Relaxed structures: F-43m ZnTe(111)B on R-3c Al2O3(0001)

4 cells of ZnTe(111)B on 3 of Al2O3(0001), with [1-10] along [10-10]; the film is strained by −4.4% and −4.4% in the plane and +2.8% along its normal. The learned potential PET-MAD placed the film on the substrate, for up to three pairs of terminations. DFT then relaxed up to 6 Å on each side of the interface, with the rest of the substrate held and the rest of the film rigid, and the same atoms of each slab alone.

The interface (48 Al, 72 O, 28 Te and 28 Zn atoms), relaxed in r2SCAN+rVV10:
176
Lattice="0 8.2256 0 -7.1236 -4.1128 0 0 0 53.76" pbc="T T F"
Al -2.374 -1.37 6.704
Al -4.748 2.742 6.704
Al 0.001 2.742 6.704
O -6.32 -2.845 6.896
O -4.053 -1.332 6.896
O -6.249 0.062 6.896
O -1.5 0.062 6.896
O -3.945 1.268 6.896
O -6.427 2.781 6.896
O -1.678 2.781 6.896
O -3.874 4.175 6.896
O -1.571 5.381 6.896
Al -2.374 1.37 7.779
Al -4.749 5.483 7.779
Al 0 5.483 7.779
Al -4.749 0 8.042
Al 0 0 8.042
Al -2.374 4.112 8.042
O -5.489 -1.463 9.043
O -3.112 0.089 9.043
O -5.646 1.371 9.044
O -0.896 1.371 9.044
O -3.115 2.649 9.043
O -5.486 4.202 9.043
O -0.737 4.202 9.043
O -3.271 5.484 9.044
O -0.74 6.762 9.043
Al -4.749 2.741 9.918
Al 0 2.741 9.918
Al -2.374 6.854 9.918
Al -4.749 -2.742 10.375
Al -2.375 1.371 10.375
Al 0 5.484 10.375
O -6.396 -2.631 11.22
O -3.829 -1.371 11.22
O -6.396 -0.111 11.22
O -1.647 -0.111 11.22
O -4.022 1.482 11.22
O -6.203 2.742 11.22
O -1.454 2.742 11.22
O -4.022 4.001 11.22
O -1.647 5.595 11.22
Al -4.749 0 12.058
Al 0 0 12.058
Al -2.374 4.113 12.058
Al -2.374 -1.371 12.541
Al -4.749 2.742 12.541
Al 0 2.742 12.541
O -5.476 -1.259 13.379
O -3.295 0 13.379
O -5.476 1.26 13.379
O -0.727 1.259 13.379
O -3.102 2.853 13.379
O -5.669 4.113 13.379
O -0.92 4.113 13.379
O -3.102 5.372 13.379
O -0.727 6.966 13.379
Al -4.749 -2.742 14.217
Al -2.374 1.371 14.217
Al 0 5.484 14.217
Al -4.749 0 14.7
Al 0 0 14.7
Al -2.374 4.113 14.7
O -6.203 -2.742 15.538
O -4.022 -1.482 15.538
O -6.396 0.111 15.538
O -1.647 0.111 15.538
O -3.829 1.371 15.538
O -6.396 2.63 15.538
O -1.647 2.631 15.538
O -4.022 4.224 15.538
O -1.454 5.484 15.538
Al -2.374 -1.371 16.376
Al -4.749 2.742 16.376
Al 0 2.742 16.376
Al -4.749 -2.742 16.858
Al -2.374 1.371 16.858
Al 0 5.484 16.858
O -5.669 -1.371 17.696
O -3.102 -0.111 17.696
O -5.476 1.482 17.696
O -0.727 1.482 17.696
O -3.295 2.742 17.696
O -5.476 4.001 17.696
O -0.727 4.001 17.696
O -3.102 5.595 17.696
O -0.92 6.855 17.696
Al -4.755 0.005 18.533
Al -2.367 4.116 18.533
Al -0.001 8.218 18.533
Al -2.363 -1.356 19.017
Al -4.742 2.725 19.017
Al -0.018 2.745 19.017
O -6.371 -2.848 19.872
O -4.029 -1.284 19.872
O -6.215 -0.018 19.863
O -1.461 0.02 19.861
O -4.001 1.256 19.86
O -1.661 2.837 19.86
O -6.374 2.852 19.863
O -3.846 4.132 19.872
O -1.657 5.392 19.863
Al -4.749 -2.741 20.703
Al 0 5.484 20.847
Al -2.374 1.372 20.876
Al -4.754 -0.018 21.135
Al -7.104 4.117 21.135
Al -2.387 4.127 21.134
O -3.187 0.079 22.021
O -5.637 1.278 21.966
O -0.848 1.314 22.02
O -3.088 2.722 22.02
O -0.823 4.243 21.963
O -0.662 6.818 21.966
O -5.543 -1.45 22.092
O -5.47 4.15 22.094
O -3.232 5.527 22.092
Al -2.255 -1.27 22.528
Al -4.722 2.588 22.529
Al -0.146 2.796 22.526
Zn -4.747 -2.741 23.38
Te -1.373 -0.789 25.17
Te -4.764 1.602 25.174
Te -1 3.341 25.158
Te -4.74 -2.733 25.816
Zn -0.01 5.492 26.238
Zn -3.615 -0.444 26.348
Zn -0.167 1.225 26.339
Zn -3.338 3.36 26.354
Te -7.123 1.384 28.886
Te -3.567 -0.641 28.959
Te -0.021 1.363 28.954
Te -3.53 3.431 28.962
Zn -5.936 -0.674 29.94
Zn -2.374 1.382 29.94
Zn -5.936 3.439 29.94
Zn -2.374 5.495 29.94
Te -5.935 -0.673 32.559
Te -2.374 1.383 32.559
Te -5.935 3.439 32.559
Te -2.374 5.496 32.559
Zn -4.748 -2.73 33.553
Zn -1.187 -0.674 33.553
Zn -4.748 1.382 33.553
Zn -1.187 3.439 33.553
Te -4.748 -2.73 36.172
Te -1.186 -0.673 36.172
Te -4.748 1.383 36.172
Te -1.186 3.44 36.172
Zn -3.561 -0.674 37.166
Zn 0.001 1.382 37.166
Zn -3.561 3.439 37.166
Zn 0.001 5.495 37.166
Te -7.123 -2.73 39.785
Te -3.561 -0.673 39.785
Te -7.123 1.383 39.785
Te -3.561 3.439 39.785
Zn -5.936 -0.674 40.779
Zn -2.374 1.382 40.779
Zn -5.936 3.439 40.779
Zn -2.374 5.495 40.779
Te -5.945 -0.683 43.378
Te -2.365 1.384 43.378
Te -5.944 3.451 43.378
Te -2.377 5.496 43.428
Zn -4.751 1.383 44.321
Zn -4.765 -2.729 44.428
Zn -1.182 -0.66 44.423
Zn -1.181 3.426 44.428
Te -4.763 1.382 46.968
Te -5.08 -2.731 47.057
Zn -3.479 -0.843 47.101
Te -1.042 -0.397 47.051
Te -1.041 3.166 47.058
Zn -3.479 3.605 47.098
Zn -0.206 5.497 47.096

The strained slab of F-43m ZnTe(111)B alone (28 Te and 28 Zn atoms), relaxed in r2SCAN+rVV10:
56
Lattice="0 8.2256 0 -7.1236 -4.1128 0 0 0 35.84" pbc="T T F"
Te -1.19 -0.68 6.851
Te -4.68 1.499 7.069
Te -1.285 3.428 7.057
Te -4.71 5.406 7.058
Zn -5.928 -0.66 7.715
Zn -3.367 -0.673 8.146
Zn -0.103 1.205 8.146
Zn -0.095 5.664 8.147
Zn -3.55 3.459 8.392
Te -3.551 -0.672 10.795
Te -0.002 1.376 10.792
Te -0.001 5.504 10.795
Te -3.558 3.442 10.927
Zn -5.934 -0.674 11.824
Zn -2.372 1.382 11.824
Zn -5.934 3.438 11.824
Zn -2.372 5.495 11.824
Te -5.934 -0.674 14.443
Te -2.372 1.383 14.443
Te -5.934 3.439 14.443
Te -2.372 5.495 14.443
Zn -4.747 -2.731 15.437
Zn -1.185 -0.674 15.437
Zn -4.747 1.382 15.437
Zn -1.185 3.438 15.437
Te -4.747 -2.73 18.056
Te -1.185 -0.674 18.056
Te -4.747 1.383 18.056
Te -1.185 3.439 18.056
Zn -7.121 -2.731 19.05
Zn -3.56 -0.674 19.05
Zn -7.121 1.382 19.05
Zn -3.56 3.438 19.05
Te -7.121 -2.73 21.669
Te -3.559 -0.674 21.669
Te -7.121 1.383 21.669
Te -3.559 3.439 21.669
Zn -5.934 -0.674 22.663
Zn -2.372 1.382 22.663
Zn -5.934 3.438 22.663
Zn -2.372 5.495 22.663
Te -5.943 -0.684 25.262
Te -2.363 1.384 25.262
Te -5.943 3.451 25.262
Te -2.375 5.495 25.312
Zn -4.749 1.383 26.205
Zn -4.764 -2.73 26.312
Zn -1.18 -0.661 26.307
Zn -1.18 3.426 26.312
Te -5.078 -2.731 28.941
Te -1.041 -0.397 28.935
Te -4.761 1.381 28.852
Te -1.039 3.166 28.942
Zn -3.478 -0.843 28.985
Zn -3.477 3.605 28.982
Zn -0.205 5.497 28.98

The interface (48 Al, 72 O, 28 Te and 28 Zn atoms), relaxed in r2SCAN+rVV10:
176
Lattice="0 8.2256 0 -7.1236 -4.1128 0 0 0 57.6" pbc="T T F"
Al -2.374 -1.37 7.032
Al -4.748 2.742 7.032
Al 0.001 2.742 7.032
O -6.32 -2.845 7.225
O -4.053 -1.332 7.225
O -6.249 0.062 7.225
O -1.5 0.062 7.225
O -3.945 1.268 7.225
O -6.427 2.781 7.225
O -1.678 2.781 7.225
O -3.874 4.175 7.225
O -1.571 5.381 7.225
Al -2.374 1.37 8.108
Al -4.749 5.483 8.108
Al 0 5.483 8.108
Al -4.749 0 8.371
Al 0 0 8.371
Al -2.374 4.112 8.371
O -5.489 -1.463 9.371
O -3.112 0.089 9.372
O -5.646 1.371 9.373
O -0.896 1.371 9.373
O -3.115 2.649 9.371
O -5.486 4.202 9.372
O -0.737 4.202 9.372
O -3.271 5.484 9.373
O -0.74 6.762 9.371
Al -4.749 2.741 10.246
Al 0 2.741 10.246
Al -2.374 6.854 10.246
Al -4.749 -2.742 10.703
Al -2.375 1.371 10.703
Al 0 5.484 10.703
O -6.396 -2.631 11.549
O -3.829 -1.371 11.549
O -6.396 -0.111 11.549
O -1.647 -0.111 11.549
O -4.022 1.482 11.549
O -6.203 2.742 11.549
O -1.454 2.742 11.549
O -4.022 4.001 11.549
O -1.647 5.595 11.549
Al -4.749 0 12.387
Al 0 0 12.387
Al -2.374 4.113 12.387
Al -2.374 -1.371 12.87
Al -4.749 2.742 12.87
Al 0 2.742 12.87
O -5.476 -1.259 13.708
O -3.295 0 13.708
O -5.476 1.26 13.708
O -0.727 1.259 13.708
O -3.102 2.853 13.708
O -5.669 4.113 13.708
O -0.92 4.113 13.708
O -3.102 5.372 13.708
O -0.727 6.966 13.708
Al -4.749 -2.742 14.546
Al -2.374 1.371 14.546
Al 0 5.484 14.546
Al -4.749 0 15.028
Al 0 0 15.028
Al -2.374 4.113 15.028
O -6.203 -2.742 15.866
O -4.022 -1.482 15.866
O -6.396 0.111 15.866
O -1.647 0.111 15.866
O -3.829 1.371 15.866
O -6.396 2.63 15.866
O -1.647 2.631 15.866
O -4.022 4.224 15.866
O -1.454 5.484 15.866
Al -2.374 -1.371 16.704
Al -4.749 2.742 16.704
Al 0 2.742 16.704
Al -4.749 -2.742 17.187
Al -2.374 1.371 17.187
Al 0 5.484 17.187
O -5.669 -1.371 18.025
O -3.102 -0.111 18.025
O -5.476 1.482 18.025
O -0.727 1.482 18.025
O -3.295 2.742 18.025
O -5.476 4.001 18.025
O -0.727 4.001 18.025
O -3.102 5.595 18.025
O -0.92 6.855 18.025
Al -4.752 0 18.869
Al -2.372 4.114 18.868
Al 0.001 8.224 18.869
Al -2.377 -1.369 19.332
Al -4.745 2.743 19.331
Al -0.001 2.739 19.333
O -6.38 -2.833 20.213
O -4.012 -1.281 20.216
O -6.22 -0.003 20.189
O -1.477 0.006 20.2
O -4.006 1.276 20.204
O -6.383 2.84 20.19
O -1.642 2.833 20.201
O -3.854 4.115 20.215
O -1.643 5.388 20.189
Al -4.749 -2.741 21.226
Al -2.373 1.371 21.202
Al -0.001 5.483 21.172
Al -7.117 -4.11 21.462
Al -4.752 -0.008 21.465
Al -2.379 4.119 21.464
O -5.632 1.308 22.315
O -0.801 4.223 22.316
O -0.69 6.81 22.312
O -5.457 -1.407 22.376
O -3.184 0.103 22.365
O -0.872 1.303 22.363
O -3.066 2.706 22.363
O -5.555 4.206 22.376
O -3.239 5.428 22.375
Al -4.749 2.728 22.565
Al -0.015 2.75 22.588
Al -2.359 6.862 22.58
Te -4.61 1.565 25.448
Te -1.42 -0.77 25.474
Te -1.034 3.161 25.465
Zn -6.035 -0.203 26.628
Zn -6.297 3.013 26.65
Zn -2.359 1.31 26.703
Zn -1.856 5.267 26.655
Te -5.847 -0.718 29.199
Te -5.97 3.424 29.216
Te -2.368 5.359 29.221
Te -2.359 1.319 29.286
Zn -7.111 -2.722 30.228
Zn -3.484 -0.765 30.23
Zn -7.096 1.317 30.221
Zn -3.597 3.34 30.233
Te -7.106 -2.801 32.841
Te -3.544 -0.745 32.841
Te -7.106 1.312 32.841
Te -3.544 3.368 32.841
Zn -4.731 1.311 33.835
Zn -1.169 3.368 33.835
Zn -4.731 5.424 33.835
Zn -1.169 7.481 33.835
Te -4.731 1.312 36.454
Te -1.169 3.368 36.454
Te -4.731 5.425 36.454
Te -1.169 7.481 36.454
Zn -5.918 -0.745 37.448
Zn -2.356 1.311 37.448
Zn -5.918 3.368 37.448
Zn -2.356 5.424 37.448
Te -5.918 -0.745 40.067
Te -2.357 1.312 40.067
Te -5.918 3.368 40.067
Te -2.357 5.425 40.067
Zn -7.105 -2.801 41.061
Zn -3.543 -0.745 41.061
Zn -7.105 1.311 41.061
Zn -3.543 3.368 41.061
Te -7.106 -2.801 43.679
Te -3.544 -0.745 43.679
Te -7.106 1.312 43.679
Te -3.544 3.368 43.679
Zn -1.167 7.481 44.492
Zn -4.737 1.321 44.678
Zn -1.174 3.378 44.677
Zn -4.716 5.398 44.815
Te -1.186 7.473 47.009
Te -4.88 1.4 47.316
Te -1.179 3.527 47.317
Zn -2.387 1.346 47.519
Zn -5.827 -0.909 47.693
Te -4.59 5.158 47.699
Zn -6.295 3.291 48.708
Zn -2.116 5.687 48.71
Te -0.517 6.334 50.61

The strained slab of F-43m ZnTe(111)B alone (28 Te and 28 Zn atoms), relaxed in r2SCAN+rVV10:
56
Lattice="0 8.2256 0 -7.1236 -4.1128 0 0 0 38.4" pbc="T T F"
Te -1.198 -0.677 6.606
Te -4.65 1.325 6.606
Te -1.201 3.296 6.604
Zn -6.168 -0.292 7.848
Zn -2.351 1.311 7.818
Zn -1.832 5.423 7.849
Zn -6.169 2.931 7.859
Te -5.9 -0.757 10.404
Te -2.348 1.315 10.422
Te -5.9 3.39 10.411
Te -2.366 5.426 10.405
Zn -7.119 -2.792 11.411
Zn -3.523 -0.722 11.41
Zn -7.095 1.318 11.406
Zn -3.522 3.354 11.411
Te -7.091 -2.795 14.022
Te -3.529 -0.739 14.022
Te -7.091 1.318 14.022
Te -3.529 3.374 14.022
Zn -4.716 1.317 15.017
Zn -1.154 3.374 15.017
Zn -4.716 5.43 15.017
Zn -1.154 7.486 15.017
Te -4.716 1.318 17.635
Te -1.154 3.374 17.635
Te -4.716 5.43 17.635
Te -1.154 7.487 17.635
Zn -5.903 -0.739 18.63
Zn -2.341 1.317 18.63
Zn -5.903 3.374 18.63
Zn -2.341 5.43 18.63
Te -5.903 -0.739 21.248
Te -2.342 1.318 21.248
Te -5.903 3.374 21.248
Te -2.342 5.431 21.248
Zn -7.09 -2.796 22.243
Zn -3.528 -0.739 22.243
Zn -7.09 1.317 22.243
Zn -3.528 3.374 22.243
Te -7.091 -2.795 24.861
Te -3.529 -0.739 24.861
Te -7.091 1.318 24.861
Te -3.529 3.374 24.861
Zn -1.152 7.487 25.673
Zn -4.722 1.327 25.859
Zn -1.159 3.384 25.858
Zn -4.701 5.404 25.997
Te -1.171 7.479 28.191
Te -4.865 1.406 28.498
Te -1.164 3.533 28.499
Zn -2.372 1.352 28.701
Zn -5.811 -0.903 28.874
Te -4.575 5.164 28.881
Zn -6.28 3.297 29.89
Zn -2.101 5.693 29.892
Te -0.502 6.34 31.792
